Relaxed structures from a DFT study of these cases:
- (benzene)(1,3-cyclohexadiene)ruthenium adsorbed on amorphous HfO2 with 6.7 OH per nm²
- the reaction O-H* + Ru(C6H6)(chd) → O-Ru(C6H6)(chd·H)* (Ru(C6H6)(chd) = (benzene)(1,3-cyclohexadiene)ruthenium) on amorphous HfO2 with 6.7 OH per nm²
- the reaction O-H* + Ru(C6H6)(chd) → O-Ru(chd)(C6H6·H)* (Ru(C6H6)(chd) = (benzene)(1,3-cyclohexadiene)ruthenium) on amorphous HfO2 with 6.7 OH per nm²
- the reaction Ru(C6H6)(chd) → Ru(C6H6)* + chd (Ru(C6H6)(chd) = (benzene)(1,3-cyclohexadiene)ruthenium) on amorphous HfO2 with 6.7 OH per nm²

They can include metastable forms and reference structures, such as a clean host or a free molecule. Learned potentials proposed many of the starting structures, and made any amorphous part.

A slab (C12H28Hf28O63Ru), relaxed in r2SCAN+rVV10 with the first 49 atoms held:
132
Lattice="11.0452 0 0 -0.3012 10.8186 0 0 0 35" pbc="T T F"
H 3.936 6.808 6
O 4.146 7.474 6.655
H 0.503 1.544 7.021
H 2.618 3.776 7.005
O 1.034 0.885 7.479
O 1.971 3.436 7.627
H 6.892 8.544 7.691
O 1.544 9.102 7.87
O 9.528 8.735 8.066
Hf 3.057 7.979 8.209
H 4.377 10.627 8.22
O 2.018 6.307 8.3
O 4.565 9.685 8.312
O 6.901 8.256 8.61
Hf -0.088 9.996 8.558
O 10.165 4.413 8.75
Hf 2.333 1.742 8.914
O 4.261 1.958 8.916
Hf 1.026 4.792 8.981
H 6.879 6.044 8.958
O 9.872 0.572 9.287
O 6.962 5.309 9.578
O 7.57 2.533 9.751
Hf 8.725 8.243 9.782
O 1.72 0.124 9.932
Hf 5.617 9.168 10.042
O 1.548 3.061 10.13
Hf 8.717 4.309 10.109
O 3.958 7.954 10.117
Hf 5.618 2.347 10.356
O 9.403 6.454 10.39
O 10.53 9.066 10.431
O 5.564 0.263 10.567
Hf 8.797 1.012 10.78
O 7.66 9.826 10.836
O 0.983 5.385 10.872
O 5.046 4.194 10.951
O 6.887 7.56 10.973
O 9.74 2.813 11.216
Hf 6.206 5.764 11.69
O 1.466 8.172 11.661
Hf 0.732 10.249 11.7
Hf -0.152 6.857 11.828
Hf 0.517 3.438 11.92
O 7.726 4.499 11.956
O 4.279 2.08 12.061
O 6.846 1.814 12.203
Hf 3.387 7.977 12.179
O 5.192 9.052 12.168
O 9.963 0.168 12.262
O 0.99 1.483 12.345
O 4.179 6.117 12.341
Hf 5.148 0.299 12.642
O 10.292 5.042 12.599
O 2.795 10.184 12.551
Hf 7.39 8.695 12.735
Hf 4.039 3.981 12.804
O 9.415 8.097 12.795
O 2.083 3.926 13.146
O 6.752 6.888 13.465
O 6.706 10.462 13.461
Hf 7.496 3.14 13.584
O 5.803 4.277 13.611
O 0.459 9.913 13.731
O 0.397 6.871 13.921
Hf 10.794 1.066 13.992
O -0.063 3.159 14.215
O 3.021 8.118 14.245
O 8.87 1.739 14.265
O 4.456 0.124 14.539
Hf 10.234 5.157 14.586
O 8.291 4.702 14.827
Hf 10.174 8.605 14.754
O 7.942 8.769 14.835
Hf 2.27 10.099 14.756
H 5.808 4.913 14.915
O 3.212 5.208 15.037
Hf 7.91 0.131 15.113
O 1.56 1.23 15.085
O 6.572 1.876 15.059
O 3.887 2.831 15.088
Hf 1.87 3.328 15.128
Hf 7.44 6.719 15.374
Hf 1.937 6.807 15.372
O 9.627 10.524 15.397
O 9.477 6.849 15.626
O 0.752 5.039 15.83
O 5.882 5.37 15.834
O 0.998 8.63 15.863
Hf 4.927 1.422 16.075
H 7.723 2.683 16.735
O 6.245 10.699 16.671
O 3.098 10.766 16.718
Hf 4.216 4.699 16.817
H 6.14 9.76 16.921
O 6.701 7.644 17.002
O 2.389 3.56 17.227
O 2.929 6.482 17.178
H 2.718 0.089 17.382
O 5.12 2.921 17.47
H 1.704 4.167 17.538
H 6.086 7.152 17.567
C 7.988 2.835 17.774
H 7.242 4.897 17.835
H 3.121 6.949 17.994
H 8.405 0.794 18.242
C 7.694 4.09 18.396
O 4.848 5.612 18.526
C 8.396 1.805 18.639
H 4.56 10.758 18.757
H 3.24 1.829 18.923
H 5.434 5.057 19.052
Ru 6.381 2.578 19.188
H 10.367 2.012 19.404
C 4.973 0.715 19.507
C 3.798 1.594 19.833
C 9.34 2.072 19.786
C 7.874 4.116 19.791
H 6.539 10.716 20.185
C 6.101 0.678 20.317
H 3.794 3.788 20.275
H 9.934 4.106 20.306
H 7.49 4.986 20.318
C 4.363 2.872 20.382
C 9.069 3.441 20.425
H 3.092 1.113 20.529
H 9.252 1.272 20.526
C 6.39 1.768 21.191
C 5.482 2.879 21.198
H 8.915 3.345 21.503
H 5.755 3.772 21.747
H 7.257 1.752 21.835

A slab (C6H20Hf28O63Ru), relaxed in r2SCAN+rVV10 with the first 49 atoms held:
118
Lattice="11.0452 0 0 -0.3012 10.8186 0 0 0 35" pbc="T T F"
H 3.936 6.808 6
O 4.146 7.474 6.655
H 0.503 1.544 7.021
H 2.618 3.776 7.006
O 1.034 0.885 7.479
O 1.971 3.436 7.627
H 6.892 8.544 7.691
O 1.544 9.102 7.87
O 9.528 8.735 8.066
Hf 3.057 7.979 8.209
H 4.377 10.627 8.22
O 2.018 6.307 8.3
O 4.565 9.685 8.312
O 6.901 8.256 8.61
Hf -0.088 9.996 8.558
O 10.165 4.413 8.75
Hf 2.333 1.742 8.914
O 4.261 1.958 8.916
Hf 1.026 4.792 8.981
H 6.879 6.044 8.958
O 9.872 0.572 9.287
O 6.962 5.309 9.578
O 7.57 2.533 9.751
Hf 8.725 8.243 9.782
O 1.72 0.124 9.932
Hf 5.617 9.168 10.042
O 1.548 3.061 10.13
Hf 8.717 4.309 10.109
O 3.958 7.954 10.117
Hf 5.618 2.347 10.356
O 9.403 6.454 10.39
O 10.53 9.066 10.431
O 5.564 0.263 10.567
Hf 8.797 1.012 10.78
O 7.66 9.826 10.836
O 0.983 5.385 10.872
O 5.046 4.194 10.951
O 6.887 7.56 10.973
O 9.74 2.813 11.216
Hf 6.206 5.764 11.69
O 1.466 8.172 11.661
Hf 0.732 10.249 11.7
Hf -0.152 6.857 11.828
Hf 0.517 3.438 11.92
O 7.726 4.499 11.956
O 4.279 2.08 12.061
O 6.846 1.814 12.203
Hf 3.387 7.977 12.179
O 5.192 9.052 12.168
O 9.965 0.168 12.247
O 0.995 1.483 12.335
O 4.181 6.116 12.328
O 2.795 10.173 12.535
Hf 5.175 0.295 12.633
O 10.288 5.044 12.582
Hf 4.031 3.994 12.78
O 9.381 8.087 12.819
Hf 7.4 8.701 12.764
O 2.083 3.917 13.152
O 6.748 6.911 13.499
O 6.693 10.428 13.539
Hf 7.484 3.131 13.603
O 5.79 4.277 13.586
O 0.455 9.908 13.724
O 0.402 6.861 13.922
Hf 10.776 1.07 13.959
O -0.072 3.148 14.184
O 3.038 8.114 14.234
O 8.857 1.746 14.271
O 4.406 0.167 14.506
Hf 10.222 5.134 14.567
Hf 2.248 10.078 14.733
O 8.282 4.664 14.801
Hf 10.207 8.557 14.81
H 5.817 4.791 14.927
O 3.232 5.242 15.006
O 7.972 8.773 15.037
O 1.544 1.237 15.074
O 6.542 1.915 15.106
Hf 1.849 3.313 15.126
Hf 7.866 0.202 15.215
O 3.89 2.897 15.176
O 9.654 10.55 15.343
Hf 7.408 6.647 15.397
Hf 1.946 6.794 15.352
O 9.451 6.759 15.601
O 0.754 5.027 15.803
O 5.906 5.206 15.861
O 1.061 8.62 15.854
Hf 4.869 1.361 16.048
O 6.011 10.719 16.648
O 3.044 10.757 16.703
Hf 4.167 4.687 16.779
O 6.485 7.529 16.939
H 5.93 9.797 16.941
Ru 8.991 9.553 17.043
O 2.347 3.556 17.215
O 2.915 6.436 17.188
H 2.674 0.163 17.352
H 5.894 6.991 17.49
O 4.968 2.804 17.601
H 1.666 4.145 17.565
H 3.131 6.914 17.992
H 0.615 9.995 18.074
H -0.072 7.618 18.375
C 10.651 9.768 18.391
H 10.345 1.037 18.49
O 4.896 5.534 18.482
C 10.265 8.419 18.547
C 10.016 0.012 18.617
H 5.008 2.749 18.557
H 8.531 7.137 18.714
C 8.898 8.154 18.748
H 5.671 5.163 18.91
C 7.962 9.211 18.978
C 8.383 10.552 19.006
H 6.92 8.957 19.121
H 7.981 0.535 19.199

A slab (C12H28Hf28O63Ru), relaxed in r2SCAN+rVV10 with the first 49 atoms held:
132
Lattice="11.0452 0 0 -0.3012 10.8186 0 0 0 35" pbc="T T F"
H 3.936 6.808 6
O 4.146 7.474 6.655
H 0.503 1.544 7.021
H 2.618 3.776 7.006
O 1.034 0.885 7.479
O 1.971 3.436 7.627
H 6.892 8.544 7.691
O 1.544 9.102 7.87
O 9.528 8.735 8.066
Hf 3.057 7.979 8.209
H 4.377 10.627 8.22
O 2.018 6.307 8.3
O 4.565 9.685 8.312
O 6.901 8.256 8.61
Hf -0.088 9.996 8.558
O 10.165 4.413 8.75
Hf 2.333 1.742 8.914
O 4.261 1.958 8.916
Hf 1.026 4.792 8.981
H 6.879 6.044 8.958
O 9.872 0.572 9.287
O 6.962 5.309 9.578
O 7.57 2.533 9.751
Hf 8.725 8.243 9.782
O 1.72 0.124 9.932
Hf 5.617 9.168 10.042
O 1.548 3.061 10.13
Hf 8.717 4.309 10.109
O 3.958 7.954 10.117
Hf 5.618 2.347 10.356
O 9.403 6.454 10.39
O 10.53 9.066 10.431
O 5.564 0.263 10.567
Hf 8.797 1.012 10.78
O 7.66 9.826 10.836
O 0.983 5.385 10.872
O 5.046 4.194 10.951
O 6.887 7.56 10.973
O 9.74 2.813 11.216
Hf 6.206 5.764 11.69
O 1.466 8.172 11.661
Hf 0.732 10.249 11.7
Hf -0.152 6.857 11.828
Hf 0.517 3.438 11.92
O 7.726 4.499 11.956
O 4.279 2.08 12.061
O 6.846 1.814 12.203
Hf 3.387 7.977 12.179
O 5.192 9.052 12.168
O 9.986 0.156 12.244
O 0.991 1.487 12.341
O 4.166 6.113 12.331
Hf 5.154 0.298 12.632
O 10.315 5.035 12.629
O 2.803 10.186 12.553
Hf 7.384 8.701 12.745
Hf 4.023 3.992 12.778
O 9.419 8.096 12.795
O 2.081 3.882 13.175
O 6.727 6.903 13.466
O 6.692 10.461 13.49
Hf 7.487 3.143 13.584
O 5.778 4.265 13.595
O 0.466 9.914 13.729
O 0.414 6.855 13.939
Hf 10.808 1.068 13.981
O 8.869 1.719 14.171
O 3.043 8.126 14.242
O -0.05 3.155 14.277
O 4.457 0.157 14.533
Hf 10.231 5.14 14.644
O 8.263 4.744 14.747
Hf 10.17 8.61 14.742
O 7.955 8.777 14.834
Hf 2.268 10.114 14.763
H 5.803 4.884 14.899
O 3.18 5.204 15.035
Hf 7.926 0.151 15.132
O 1.601 1.227 15.063
O 6.6 1.891 15.096
O 3.921 2.864 15.214
Hf 1.88 3.33 15.185
Hf 7.438 6.706 15.371
Hf 1.961 6.835 15.365
O 9.64 10.539 15.385
O 9.478 6.864 15.62
O 5.886 5.331 15.821
O 0.752 5.073 15.944
O 1.011 8.647 15.859
Hf 4.945 1.37 16.07
H 9.194 2.693 16.051
O 3.137 10.724 16.712
O 6.257 10.733 16.699
Hf 4.217 4.718 16.815
O 6.711 7.622 16.993
H 6.151 9.816 17.008
C 9.386 2.923 17.087
O 3.056 6.542 17.134
H 0.333 2.134 17.154
O 2.484 3.523 17.243
H 7.625 4.184 17.388
H 2.543 10.781 17.465
O 5.165 2.869 17.567
H 0.568 7.092 17.601
H 6.153 7.113 17.602
Ru 10.307 4.71 17.718
C 10.613 2.614 17.77
H 1.728 3.846 17.763
C 8.489 3.721 17.862
H 3.247 7.008 17.952
H 5.963 2.942 18.099
H 9.314 7.892 18.073
C 0.018 6.664 18.426
O 4.936 5.566 18.505
C 9.83 7.261 18.787
H 5.538 5.126 19.109
H 10.425 1.032 19.214
C 10.602 2.115 19.197
C 8.946 3.999 19.187
H 1.65 5.435 19.175
C 0.641 5.789 19.359
H 0.55 2.27 19.631
H 8.396 4.749 19.752
C 9.535 2.867 20.009
C 9.337 7.144 20.075
H 8.735 2.18 20.317
H 8.417 7.653 20.342
C 0.125 5.7 20.668
H 9.963 3.27 20.928
C 10.03 6.39 21.03
H 0.659 5.109 21.404
H 9.662 6.333 22.048
